Relaxed structures from a DFT study of Zn in place of Li at the 180° domain wall on (11-20) in R3c LiNbO3

They can include metastable forms and reference structures, such as a clean host or a free molecule. Learned potentials proposed many of the starting structures, and made any amorphous part.

The defect with the wall at one place (Li43Nb44O132Zn, charge +1), relaxed in r2SCAN+rVV10:
220
Lattice="9.2254 2.9541 0 -9.2254 5.9081 0 4.6119 1.4767 28.1051" pbc="T T T"
O -1.56 2.262 0.29
O 3.054 4.9 0.337
O -6.173 5.214 0.289
O -1.557 7.854 0.338
O 3.149 2.048 0.623
O -1.464 5.003 0.623
Nb 4.097 3.543 1.24
Nb -0.514 6.497 1.241
Nb -2.81 3.521 1.301
Li 0.185 3.572 1.319
Li 7.059 3.584 1.292
Nb -7.424 6.477 1.302
Li -4.427 6.527 1.321
Li 2.446 6.537 1.292
O 5.475 4.985 1.952
O 0.863 7.939 1.952
O 5.45 2.273 2.206
O 0.837 5.227 2.207
O 0.873 1.932 2.258
O -3.739 4.886 2.258
O -1.424 3.403 2.821
O -6.037 6.357 2.819
O 3.186 3.764 2.925
O -1.426 6.718 2.925
O 7.779 3.513 3.163
O 3.166 6.467 3.163
Nb -0.533 2.046 3.824
Li 2.492 2.088 3.812
Nb -5.145 5 3.822
Li -2.121 5.042 3.811
Nb 1.77 4.997 3.827
Li 4.762 4.984 3.826
Li 0.151 7.938 3.827
Nb -2.842 7.95 3.826
O 0.882 3.489 4.497
O -3.73 6.443 4.497
O 0.869 0.771 4.728
O -3.744 3.725 4.727
O 5.506 3.392 4.836
O 0.895 6.345 4.838
O 3.197 4.886 5.4
O -1.416 7.841 5.399
O -1.422 2.268 5.472
O -6.035 5.224 5.471
O 3.181 2.023 5.721
O -1.431 4.975 5.719
Nb 1.759 0.584 6.376
Nb -2.854 3.538 6.374
Li 0.158 3.539 6.377
Nb 4.077 3.54 6.367
Li 7.076 3.547 6.371
Li -4.452 6.493 6.378
Nb -0.541 6.495 6.37
Li 2.463 6.503 6.367
O 5.503 4.973 7.048
O 0.889 7.928 7.049
O 5.492 2.249 7.296
O 0.877 5.203 7.3
O 0.881 1.922 7.379
O -3.73 4.875 7.378
O -1.426 3.405 7.953
O 3.196 3.741 8.035
O -6.039 6.363 7.95
O -1.419 6.689 8.031
O 7.801 3.504 8.277
O 3.185 6.457 8.273
Nb -0.547 2.069 8.928
Li 2.471 2.077 8.917
Nb 6.381 2.053 8.935
Nb -5.164 5.025 8.928
Li -2.158 5.026 8.907
Nb 1.777 5.005 8.927
Li 4.771 5.005 8.929
Li 0.162 7.969 8.937
O 0.888 3.494 9.607
O -3.729 6.443 9.605
O 5.481 6.678 9.85
O 5.51 3.402 9.932
O 10.107 3.734 9.857
O 0.906 6.361 9.943
O 3.208 4.872 10.501
O -1.398 7.827 10.486
O 7.797 5.216 10.601
O 3.182 8.163 10.593
O 3.189 2.015 10.826
O -1.442 4.964 10.806
Nb -0.532 6.452 11.444
Li 0.197 3.547 11.49
Nb 4.091 3.535 11.486
Li 7.098 3.505 11.483
Nb 11.026 3.559 11.475
Li -4.412 6.504 11.507
Li 2.459 6.476 11.486
Nb 6.372 6.467 11.474
O 5.479 4.983 12.177
O 0.883 7.951 12.191
O 5.504 2.275 12.397
O 0.873 5.233 12.412
O 0.881 1.92 12.503
O -3.726 4.872 12.501
O -1.431 3.44 13.065
O 3.151 3.743 13.119
O -6.035 6.363 13.07
O -1.431 6.728 13.107
O 7.79 3.53 13.374
O 3.155 6.465 13.378
Li 2.489 2.078 14.014
Li -2.122 5.09 14.001
Nb 8.702 5.071 14.028
Nb 4.114 7.952 14.026
Nb 6.375 2.091 14.086
Nb 1.811 5.005 14.075
Li 4.759 5.059 14.052
Zn 0.183 8 14.053
O 0.851 3.502 14.711
O -3.756 6.482 14.704
O 5.358 3.424 15
O 9.98 3.713 15.017
O 0.756 6.354 15.002
O 5.349 6.695 15.04
O 3.08 4.851 15.621
O -1.489 7.821 15.581
O 7.683 5.185 15.665
O 3.069 8.138 15.665
O 2.97 2.117 15.959
O -1.642 5.076 15.95
Li 8.287 3.552 16.628
Li 3.657 6.498 16.625
Nb 6.627 6.547 16.585
Nb 2.043 9.489 16.61
Li 1.326 3.539 16.662
Nb 4.304 3.607 16.664
Li -3.334 6.5 16.668
Nb -0.329 6.538 16.72
O 5.266 5.089 17.293
O 0.659 8.032 17.285
O 9.888 4.835 17.529
O 5.279 7.798 17.545
O 5.242 2.227 17.586
O 0.639 5.168 17.576
O -1.692 6.68 18.148
O 2.93 3.724 18.158
O 7.552 6.317 18.255
O 2.944 9.276 18.267
O 7.559 3.614 18.491
O 2.945 6.57 18.497
Li 3.62 2.091 19.169
Nb 6.617 2.163 19.19
Li -1.001 5.027 19.186
Nb 2.034 5.09 19.185
Li 5.97 5.094 19.176
Nb 8.964 5.073 19.169
Li 1.352 8.034 19.186
Nb 4.355 8.017 19.188
O 0.632 3.625 19.828
O -3.98 6.574 19.836
O 5.236 3.388 20.06
O 0.619 6.335 20.052
O 9.84 3.727 20.165
O 5.229 6.67 20.173
O 7.539 5.194 20.732
O 2.924 8.146 20.734
O 2.942 4.871 20.801
O -1.674 7.818 20.789
O 2.928 2.146 21.049
O -1.687 5.096 21.054
Li 1.347 3.567 21.736
Li 8.281 3.584 21.717
Li -3.256 6.517 21.736
Nb -0.263 6.531 21.735
Li 3.664 6.54 21.725
Nb 6.664 6.533 21.731
Nb 2.047 9.494 21.724
Nb 4.342 3.577 21.755
O 5.246 5.089 22.39
O 0.63 8.047 22.381
O 9.851 4.853 22.636
O 5.238 7.804 22.636
O 5.235 2.23 22.694
O 0.622 5.186 22.693
O 2.925 3.726 23.259
O -1.688 6.682 23.257
O 7.557 6.348 23.379
O 2.942 9.302 23.373
O 7.548 3.627 23.601
O 2.935 6.581 23.602
Li 3.66 2.13 24.28
Li 5.94 5.033 24.3
Li -0.952 5.088 24.275
Nb 2.041 5.085 24.283
Nb 8.959 5.073 24.285
Nb -2.564 8.033 24.28
Li 1.324 7.989 24.293
Nb 4.345 8.029 24.283
O 0.654 3.605 24.938
O -3.96 6.561 24.937
O 5.245 3.35 25.173
O 0.634 6.304 25.172
O 9.853 3.715 25.283
O 5.24 6.671 25.283
O 7.554 5.184 25.842
O 2.941 8.138 25.842
O 2.986 4.844 25.891
O -1.626 7.798 25.892
O 12.182 5.087 26.148
O 7.57 8.041 26.146
Li 1.372 3.529 26.811
Li 8.249 3.546 26.782
Li -3.243 6.484 26.81
Li 3.636 6.501 26.781
Nb 6.628 6.553 26.803
Nb 2.016 9.506 26.805
Nb 4.334 3.57 26.865
Nb -0.281 6.524 26.87
O 5.284 5.066 27.477
O 0.672 8.019 27.478
O 5.381 2.215 27.762
O 9.994 4.852 27.81
O 0.769 5.168 27.761
O 5.382 7.807 27.81

The defect with the wall at one place (Li43Nb44O132Zn, charge +1), relaxed in r2SCAN+rVV10:
220
Lattice="9.2254 2.9541 0 -9.2254 5.9081 0 4.6119 1.4767 28.1051" pbc="T T T"
O -1.564 2.264 0.293
O 3.056 4.899 0.335
O -6.176 5.216 0.292
O -1.555 7.854 0.337
O 3.149 2.049 0.623
O -1.463 5.004 0.623
Nb 4.097 3.543 1.246
Nb -0.514 6.495 1.246
Nb -2.81 3.52 1.301
Li 0.185 3.572 1.321
Li 7.062 3.585 1.295
Nb -7.426 6.477 1.3
Li -4.428 6.527 1.324
Li 2.449 6.538 1.295
O 5.473 4.985 1.953
O 0.862 7.94 1.954
O 5.452 2.275 2.206
O 0.839 5.228 2.207
O 0.876 1.935 2.26
O -3.736 4.888 2.26
O -1.423 3.402 2.821
O -6.036 6.356 2.819
O 3.186 3.763 2.926
O -1.426 6.717 2.926
O 7.781 3.511 3.164
O 3.167 6.465 3.164
Nb -0.529 2.045 3.823
Nb 6.383 2.044 3.829
Li 2.491 2.085 3.813
Nb -5.143 5 3.821
Li -2.121 5.04 3.813
Nb 1.77 4.999 3.83
Li 4.765 4.988 3.828
Li 0.153 7.942 3.83
O 0.884 3.49 4.499
O -3.729 6.445 4.497
O 0.874 0.771 4.728
O -3.74 3.724 4.726
O 5.505 3.393 4.837
O 0.894 6.346 4.839
O 3.196 4.887 5.403
O -1.417 7.841 5.403
O -1.417 2.265 5.471
O -6.03 5.221 5.47
O 3.185 2.024 5.72
O -1.427 4.976 5.72
Nb 1.765 0.583 6.377
Nb -2.848 3.536 6.375
Li 0.157 3.535 6.381
Nb 4.077 3.542 6.369
Li 7.081 3.551 6.375
Li -4.455 6.488 6.38
Nb -0.54 6.497 6.372
Li 2.467 6.506 6.372
O 5.508 4.969 7.047
O 0.894 7.924 7.048
O 5.49 2.246 7.299
O 0.877 5.201 7.306
O 0.891 1.92 7.376
O -3.722 4.873 7.373
O -1.418 3.4 7.947
O -6.029 6.356 7.946
O 3.202 3.741 8.042
O -1.411 6.689 8.04
O 7.804 3.493 8.28
O 3.189 6.447 8.278
Nb 6.382 2.05 8.931
Nb -0.543 2.063 8.93
Li 2.482 2.07 8.918
Nb -5.156 5.017 8.93
Li -2.15 5.016 8.913
Nb 1.778 5.001 8.928
Li 4.789 5.005 8.928
Li 0.177 7.967 8.931
O 0.897 3.487 9.605
O -3.719 6.439 9.604
O 10.116 3.722 9.848
O 5.495 6.671 9.842
O 5.511 3.393 9.942
O 0.908 6.354 9.956
O 3.205 4.87 10.521
O -1.403 7.827 10.509
O 7.812 5.21 10.591
O 3.194 8.157 10.584
O 3.205 2.014 10.831
O -1.424 4.965 10.814
Nb -0.53 6.466 11.447
Li 0.168 3.522 11.487
Nb 4.098 3.542 11.487
Li 7.11 3.531 11.492
Nb 11.023 3.568 11.477
Li -4.432 6.482 11.506
Li 2.48 6.5 11.491
Nb 6.37 6.482 11.486
O 5.504 4.963 12.176
O 0.904 7.935 12.198
O 5.517 2.249 12.412
O 0.891 5.202 12.419
O 0.903 1.924 12.482
O -3.707 4.876 12.479
O -1.405 3.411 13.046
O -6.007 6.34 13.049
O -1.388 6.693 13.145
O 3.196 3.713 13.153
O 7.828 3.498 13.386
O 3.191 6.44 13.383
Li -2.147 5.006 14.048
Nb 1.811 4.965 14.039
Li 2.473 2.002 14.056
Li 4.818 5.03 14.081
Nb 8.688 5.05 14.053
Nb 4.085 7.947 14.056
Nb -2.838 7.952 14.061
Zn 0.244 7.976 14.089
O 0.875 3.489 14.73
O -3.731 6.456 14.724
O 10.12 3.735 14.945
O 0.903 6.35 15.042
O 5.498 6.71 14.959
O 5.51 3.393 15.069
O 3.193 4.881 15.619
O -1.378 7.836 15.591
O 7.76 5.231 15.676
O 3.146 8.184 15.672
O 3.163 2.033 15.931
O -1.451 4.987 15.93
Nb 4.105 3.52 16.602
Li 0.139 3.581 16.595
Li 7.128 3.563 16.556
Li -4.458 6.538 16.591
Li 2.483 6.52 16.551
Nb 6.394 6.505 16.648
Nb 11.039 3.557 16.693
Nb -0.522 6.444 16.67
O 5.452 5.006 17.265
O 0.84 7.96 17.251
O 9.959 4.901 17.545
O 5.344 2.261 17.593
O 0.74 5.226 17.565
O 5.346 7.853 17.554
O 3.056 3.71 18.225
O 7.684 6.341 18.182
O -1.577 6.654 18.234
O 3.067 9.302 18.184
O 7.578 3.599 18.509
O 2.958 6.56 18.51
Li 3.656 2.073 19.198
Nb 6.598 2.146 19.167
Li -0.96 5.013 19.221
Li 5.921 5.036 19.22
Nb 2.029 5.07 19.165
Nb 8.918 5.086 19.201
Li 1.307 7.978 19.228
Nb 4.324 8.019 19.212
O 0.649 3.618 19.837
O -3.974 6.562 19.852
O 5.263 3.373 20.097
O 9.852 3.716 20.148
O 0.646 6.316 20.086
O 5.24 6.657 20.154
O 7.539 5.205 20.713
O 2.924 8.159 20.706
O 2.944 4.862 20.81
O -1.677 7.799 20.808
O 2.937 2.143 21.05
O -1.678 5.088 21.059
Li 1.345 3.599 21.741
Li 8.249 3.571 21.712
Nb 11.254 3.61 21.723
Li -3.254 6.548 21.739
Li 3.633 6.534 21.722
Nb -0.274 6.553 21.737
Nb 6.645 6.558 21.741
Nb 4.335 3.593 21.764
O 5.247 5.096 22.399
O 0.633 8.055 22.388
O 9.851 4.858 22.627
O 5.236 7.806 22.625
O 5.223 2.237 22.713
O 0.608 5.196 22.713
O 2.914 3.723 23.268
O -1.697 6.677 23.273
O 7.556 6.345 23.371
O 2.941 9.297 23.359
O 7.549 3.626 23.599
O 2.934 6.581 23.599
Li 3.662 2.13 24.276
Li 5.941 5.035 24.305
Li -0.947 5.09 24.271
Nb 2.031 5.089 24.278
Nb 8.956 5.071 24.29
Nb -2.569 8.035 24.28
Li 1.327 7.993 24.293
Nb 4.338 8.031 24.288
O 0.647 3.603 24.942
O -3.968 6.56 24.94
O 5.245 3.356 25.179
O 0.634 6.312 25.18
O 9.853 3.716 25.279
O 5.239 6.674 25.277
O 7.552 5.186 25.836
O 2.94 8.142 25.835
O 2.977 4.844 25.892
O -1.634 7.8 25.898
O 12.182 5.086 26.148
O 7.571 8.041 26.145
Li 1.371 3.536 26.811
Li 8.241 3.549 26.784
Nb 11.239 3.603 26.811
Li -3.245 6.491 26.811
Li 3.627 6.502 26.781
Nb 6.626 6.559 26.806
Nb 4.329 3.578 26.863
Nb -0.284 6.529 26.87
O 5.281 5.071 27.476
O 0.671 8.023 27.479
O 5.376 2.22 27.765
O 9.995 4.853 27.807
O 0.765 5.173 27.765
O 5.384 7.809 27.808
